Relaxed surfaces of HgY2S4 (I-4m2)

Miller indices refer to the conventional cell with roughly a = 3.9 Å, c = 21.6 Å. A slab's termination, or an adsorbate's site, needn't be the most stable one. Unless it was free, the lattice is the bulk crystal's, which may come from another functional.

A (103) slab (8 Hg, 32 S and 16 Y atoms), relaxed in r2SCAN+rVV10 with the first 20 atoms held:
56
Lattice="7.7347 0 0 -1.9337 12.2088 0 0 0 28.9116" pbc="T T F"
Y 0 0.774 13.092
Y 3.867 0.774 13.092
Hg 1.934 4.859 13.1
Hg 5.801 4.859 13.1
Y 0 8.943 13.108
Y 3.867 8.943 13.108
S 0 6.29 13.873
S 3.867 6.29 13.873
S 1.934 2.508 14.028
S 5.801 2.508 14.028
S 0 11.439 14.456
S 3.867 11.439 14.456
S 1.934 8.65 15.147
S 5.801 8.65 15.147
Hg 1.934 3.021 16.503
Hg 5.801 3.021 16.503
Y 0 7.106 16.511
Y 3.867 7.106 16.511
Y 1.934 11.145 16.495
Y 5.801 11.145 16.495
S 1.899 2.806 7.647
S 1.928 11.912 8.406
S 5.773 11.885 8.385
Y 0.109 2.259 9.351
Y 3.672 2.306 9.369
Y -0.017 10.856 9.789
S 5.784 4.111 9.931
Y 3.852 10.911 9.85
Hg 6.544 6.342 9.995
Hg 2.66 6.429 10.204
S 0.317 8.109 10.413
S 4.245 8.152 10.413
S 1.887 4.24 10.627
S 1.912 1.06 11.08
S 5.786 1.115 11.092
S 1.928 10.44 11.865
S 5.82 10.462 11.876
S -0.001 4.479 16.888
S 3.87 4.504 17.176
S 1.936 0.685 17.528
S 5.803 0.705 17.501
S 0 9.625 17.903
S 3.863 9.603 17.856
S 1.823 6.797 18.62
S 5.906 6.795 18.61
Y 0.045 4.778 19.446
Y 3.866 5.275 19.822
Y 2.068 9.336 19.962
Y 5.657 9.33 19.956
Hg 1.978 0.755 20.148
Hg 5.762 1.118 20.167
S 2.004 3.3 20.398
S 5.77 3.519 20.578
S 3.857 11.089 21.025
S 3.861 7.696 21.169
S -0.004 10.71 21.183

A (114) slab (5 Hg, 20 S and 10 Y atoms), relaxed in r2SCAN+rVV10:
35
Lattice="5.4692 0 0 2.7346 12.0547 0 0 0 26.6568" pbc="T T F"
S 4.002 10.667 7.769
Y 2.606 0.965 7.994
S 5.34 1.491 7.95
Hg 5.071 8.675 8.644
S 4.417 6.316 8.653
S 2.729 3.384 9.054
Y 5.539 3.939 9.38
Y 2.73 11.578 10.054
S 6.926 9.157 10.345
S 2.735 0.154 10.491
Hg 2.881 6.97 10.556
S 5.491 2.064 11.43
S 1.441 5.096 11.446
Y 2.769 2.703 11.782
Y 5.517 10.262 12.502
S 4.09 7.914 12.702
S 2.777 10.959 12.821
Hg 5.379 5.851 13.328
S 2.777 0.744 13.835
S 4.09 3.789 13.955
Y 5.517 1.44 14.155
Y 2.769 8.999 14.875
S 6.91 6.607 15.211
S 5.491 9.638 15.227
Hg 2.881 4.732 16.1
S 2.735 11.549 16.166
S 1.457 2.545 16.312
Y 2.73 0.125 16.602
Y 5.539 7.763 17.277
S 2.729 8.318 17.603
Hg 5.071 3.027 18.013
S 4.417 5.386 18.004
S 5.34 10.212 18.707
Y 2.606 10.738 18.663
S 4.002 1.036 18.888

A (103) slab (4 Hg, 16 S and 8 Y atoms), relaxed in r2SCAN+rVV10 with the first 11 atoms held:
28
Lattice="3.8673 0 0 -1.9337 12.2088 0 0 0 28.2202" pbc="T T F"
Y 1.934 0.41 12.417
Y 0 4.449 12.4
Hg 1.934 8.534 12.409
S 0 9.965 13.182
S 1.934 6.183 13.337
S 1.934 2.905 13.764
S 0 0.116 14.456
Y 0 2.611 15.803
Hg 1.934 6.696 15.812
Y 0 10.781 15.82
S 0 8.128 16.585
S 0 3.396 7.645
S 1.934 7.655 8.316
Y 0 5.859 8.721
Y 1.934 2.281 9.122
Hg 1.934 9.874 9.601
S 0 11.609 9.748
S 1.934 4.779 10.361
S 0 1.919 11.076
S 1.934 4.371 16.769
S 1.934 1.062 17.14
S 1.934 10.492 17.781
Y 0 9.109 19.114
Y 0 0.678 19.422
Hg 1.934 4.92 19.576
S 0 6.597 19.979
S 1.934 2.552 20.205
S 0 11.315 20.545

A (001) slab (1 Hg, 4 S and 2 Y atoms), relaxed in r2SCAN+rVV10:
7
Lattice="3.8673 0 0 0 3.8673 0 0 0 23.9169" pbc="T T F"
S 0 0 7.551
Y 1.934 1.934 8.363
S 1.934 0 10.326
Hg 0 0 11.958
S 0 1.934 13.591
Y 1.934 1.934 15.554
S 0 0 16.366

A (101) slab (4 Hg, 16 S and 8 Y atoms), relaxed in r2SCAN+rVV10 with the first 11 atoms held:
28
Lattice="3.8673 0 0 -1.9337 10.9152 0 0 0 30.0496" pbc="T T F"
Y 0 6.346 11.959
S 1.934 8.286 12.308
Y 1.934 2.514 13.233
S 1.934 5.305 13.736
Hg 1.934 9.545 14.499
S 1.934 0.231 14.787
S 0 2.87 15.262
Y 0 5.661 15.765
S 1.934 7.601 16.114
Y 1.934 1.829 17.04
S 1.934 4.62 17.542
S 0 4.087 7.786
S 1.934 8.588 7.988
Y 0 6.794 8.263
Y 1.934 3.287 9.447
S 1.934 5.962 10.047
Hg 1.934 10.001 10.283
S 1.934 0.776 10.681
S 0 3.498 11.528
Hg 1.934 8.749 18.313
S 0 10.423 18.525
S 0 2.164 18.998
Y 0 4.856 19.825
S 1.934 6.95 20.151
Y 1.934 1.272 20.631
S 1.934 3.786 21.39
Hg 1.934 8.924 21.591
S 0 10.285 22.465
